Relaxed structures from a DFT study of TiF adsorbed on Al-terminated Al3Ti(110)

They can include metastable forms and reference structures, such as a clean host or a free molecule. Learned potentials proposed many of the starting structures, and made any amorphous part.

A slab (Al66FTi19, net moment 0.7 μB), relaxed in rev-vdW-DF2 with the first 48 atoms held:
86
Lattice="10.842 0 0 -2.7105 12.9145 0 0 0 25" pbc="T T F"
Al 1.355 2.152 6
Al 4.066 2.152 6
Al 6.776 2.152 6
Al 9.487 2.152 6
Al -1.355 6.457 6
Al 1.355 6.457 6
Al 4.066 6.457 6
Al 6.776 6.457 6
Al -1.355 10.762 6
Al 1.355 10.762 6
Al 4.066 10.762 6
Al 6.776 10.762 6
Al 0 0 7.355
Ti 2.711 0 7.355
Al 5.421 0 7.355
Ti 8.132 0 7.355
Ti 0 4.305 7.355
Al 2.71 4.305 7.355
Ti 5.421 4.305 7.355
Al 8.132 4.305 7.355
Al 0 8.61 7.355
Ti 2.711 8.61 7.355
Al 5.421 8.61 7.355
Ti 8.131 8.61 7.355
Al 1.355 2.152 8.71
Al 4.066 2.152 8.71
Al 6.776 2.152 8.71
Al 9.487 2.152 8.71
Al -1.355 6.457 8.71
Al 1.355 6.457 8.71
Al 4.066 6.457 8.71
Al 6.776 6.457 8.71
Al -1.355 10.762 8.71
Al 1.355 10.762 8.71
Al 4.066 10.762 8.71
Al 6.776 10.762 8.71
Ti 0 0 10.066
Al 2.711 0 10.066
Ti 5.421 0 10.066
Al 8.132 0 10.066
Al 0 4.305 10.066
Ti 2.71 4.305 10.066
Al 5.421 4.305 10.066
Ti 8.132 4.305 10.066
Ti 0 8.61 10.066
Al 2.711 8.61 10.066
Ti 5.421 8.61 10.066
Al 8.131 8.61 10.066
Al 1.361 2.171 11.427
Al 4.069 2.151 11.405
Al 6.774 2.151 11.402
Al 9.481 2.17 11.426
Al -1.355 6.457 11.4
Al 1.355 6.459 11.406
Al 4.066 6.457 11.413
Al 6.776 6.456 11.406
Al -1.349 10.744 11.425
Al 6.772 10.743 11.427
Al 1.358 10.764 11.403
Al 4.063 10.763 11.405
Al 0 0 12.688
Ti 8.155 0.002 12.826
Ti 0 4.325 12.763
Ti 5.422 4.304 12.783
Ti 2.711 8.61 12.783
Ti 8.133 8.59 12.763
Ti -0.022 12.913 12.828
Al 5.422 0 12.963
Al 2.703 4.301 12.974
Al 8.139 4.3 12.974
Al -0.007 8.616 12.974
Al 5.43 8.614 12.974
Al 1.331 2.131 14.113
Al 9.514 2.132 14.112
Al 4.067 2.164 14.052
Al 6.773 2.164 14.051
Al -1.354 6.457 14.055
Al 1.362 6.457 14.061
Al 4.067 6.457 14.068
Al 6.772 6.458 14.061
Al 1.361 10.75 14.05
Al -1.381 10.783 14.11
Al 4.066 10.751 14.052
Al 6.801 10.784 14.114
Ti 0.001 0 15.361
F 0.003 0.002 17.154

A slab (Al66FTi19, net moment 1.3 μB), relaxed in rev-vdW-DF2 with the first 48 atoms held:
86
Lattice="10.842 0 0 -2.7105 12.9145 0 0 0 25" pbc="T T F"
Al 1.355 2.152 6
Al 4.066 2.152 6
Al 6.776 2.152 6
Al 9.487 2.152 6
Al -1.355 6.457 6
Al 1.355 6.457 6
Al 4.066 6.457 6
Al 6.776 6.457 6
Al -1.355 10.762 6
Al 1.355 10.762 6
Al 4.066 10.762 6
Al 6.776 10.762 6
Al 0 0 7.355
Ti 2.711 0 7.355
Al 5.421 0 7.355
Ti 8.132 0 7.355
Ti 0 4.305 7.355
Al 2.71 4.305 7.355
Ti 5.421 4.305 7.355
Al 8.132 4.305 7.355
Al 0 8.61 7.355
Ti 2.711 8.61 7.355
Al 5.421 8.61 7.355
Ti 8.131 8.61 7.355
Al 1.355 2.152 8.71
Al 4.066 2.152 8.71
Al 6.776 2.152 8.71
Al 9.487 2.152 8.71
Al -1.355 6.457 8.71
Al 1.355 6.457 8.71
Al 4.066 6.457 8.71
Al 6.776 6.457 8.71
Al -1.355 10.762 8.71
Al 1.355 10.762 8.71
Al 4.066 10.762 8.71
Al 6.776 10.762 8.71
Ti 0 0 10.066
Al 2.711 0 10.066
Ti 5.421 0 10.066
Al 8.132 0 10.066
Al 0 4.305 10.066
Ti 2.71 4.305 10.066
Al 5.421 4.305 10.066
Ti 8.132 4.305 10.066
Ti 0 8.61 10.066
Al 2.711 8.61 10.066
Ti 5.421 8.61 10.066
Al 8.131 8.61 10.066
Al 1.35 2.153 11.409
Al 4.061 2.152 11.409
Al 6.773 2.152 11.405
Al 9.483 2.152 11.406
Al -1.352 6.443 11.403
Al 6.779 6.442 11.425
Al 1.361 6.453 11.406
Al 4.064 6.462 11.403
Al -1.353 10.777 11.403
Al 1.36 10.767 11.406
Al 4.064 10.757 11.402
Al 6.778 10.777 11.425
Ti 8.158 8.609 12.679
Ti 8.12 -0.001 12.779
Ti -0.013 4.315 12.788
Ti 5.409 4.304 12.781
Ti 2.714 8.61 12.791
Ti -0.014 12.906 12.789
Al 0.015 8.61 12.935
Al 5.409 0.014 12.962
Al 10.828 0.006 12.961
Al 2.696 4.29 12.963
Al 8.12 4.3 12.96
Al 5.443 8.61 12.996
Al 1.337 2.149 14.065
Al 4.049 2.15 14.067
Al 6.765 2.16 14.062
Al 9.473 2.152 14.061
Al 4.038 6.447 14.06
Al 6.73 6.38 14.136
Al 9.469 6.443 14.081
Al 1.347 6.457 14.061
Al -1.374 10.777 14.081
Al 1.345 10.763 14.063
Al 4.038 10.772 14.059
Al 6.73 10.84 14.136
Ti 7.968 8.61 15.278
F 8.762 8.606 16.899

A slab (Al66FTi19, net moment 1.2 μB), relaxed in rev-vdW-DF2 with the first 48 atoms held:
86
Lattice="10.842 0 0 -2.7105 12.9145 0 0 0 25" pbc="T T F"
Al 1.355 2.152 6
Al 4.066 2.152 6
Al 6.776 2.152 6
Al 9.487 2.152 6
Al -1.355 6.457 6
Al 1.355 6.457 6
Al 4.066 6.457 6
Al 6.776 6.457 6
Al -1.355 10.762 6
Al 1.355 10.762 6
Al 4.066 10.762 6
Al 6.776 10.762 6
Al 0 0 7.355
Ti 2.711 0 7.355
Al 5.421 0 7.355
Ti 8.132 0 7.355
Ti 0 4.305 7.355
Al 2.71 4.305 7.355
Ti 5.421 4.305 7.355
Al 8.132 4.305 7.355
Al 0 8.61 7.355
Ti 2.711 8.61 7.355
Al 5.421 8.61 7.355
Ti 8.131 8.61 7.355
Al 1.355 2.152 8.71
Al 4.066 2.152 8.71
Al 6.776 2.152 8.71
Al 9.487 2.152 8.71
Al -1.355 6.457 8.71
Al 1.355 6.457 8.71
Al 4.066 6.457 8.71
Al 6.776 6.457 8.71
Al -1.355 10.762 8.71
Al 1.355 10.762 8.71
Al 4.066 10.762 8.71
Al 6.776 10.762 8.71
Ti 0 0 10.066
Al 2.711 0 10.066
Ti 5.421 0 10.066
Al 8.132 0 10.066
Al 0 4.305 10.066
Ti 2.71 4.305 10.066
Al 5.421 4.305 10.066
Ti 8.132 4.305 10.066
Ti 0 8.61 10.066
Al 2.711 8.61 10.066
Ti 5.421 8.61 10.066
Al 8.131 8.61 10.066
Al 1.358 2.157 11.393
Al 4.061 2.151 11.398
Al 6.771 2.165 11.386
Al 9.491 2.175 11.406
Al 1.353 6.457 11.41
Al 4.066 6.459 11.404
Al 6.777 6.457 11.404
Al 9.485 6.455 11.411
Al 4.066 10.74 11.43
Al 6.774 10.748 11.416
Al -1.354 10.761 11.404
Al 1.35 10.764 11.402
Ti 8.137 0.028 12.696
Ti 0.003 4.287 12.797
Ti 5.419 4.304 12.777
Ti 2.702 8.605 12.779
Ti 8.124 8.615 12.784
Ti 0.002 12.91 12.784
Al 0.001 0.022 12.936
Al 5.411 8.599 12.944
Al 2.715 4.32 12.958
Al 8.133 4.296 12.99
Al -0.01 8.589 12.964
Al 2.715 12.881 12.972
Al 4.057 2.144 14.048
Al 1.394 2.161 14.032
Al 6.732 2.188 14.033
Al 1.347 6.447 14.065
Al 9.479 6.449 14.068
Al 4.062 6.463 14.062
Al 6.773 6.463 14.059
Al 1.333 10.745 14.062
Al 6.762 10.723 14.113
Al -1.36 10.763 14.056
Al 9.534 2.198 14.188
Al 4.033 10.673 14.158
Ti 8.125 0.015 15.152
F 9.336 1.422 15.917
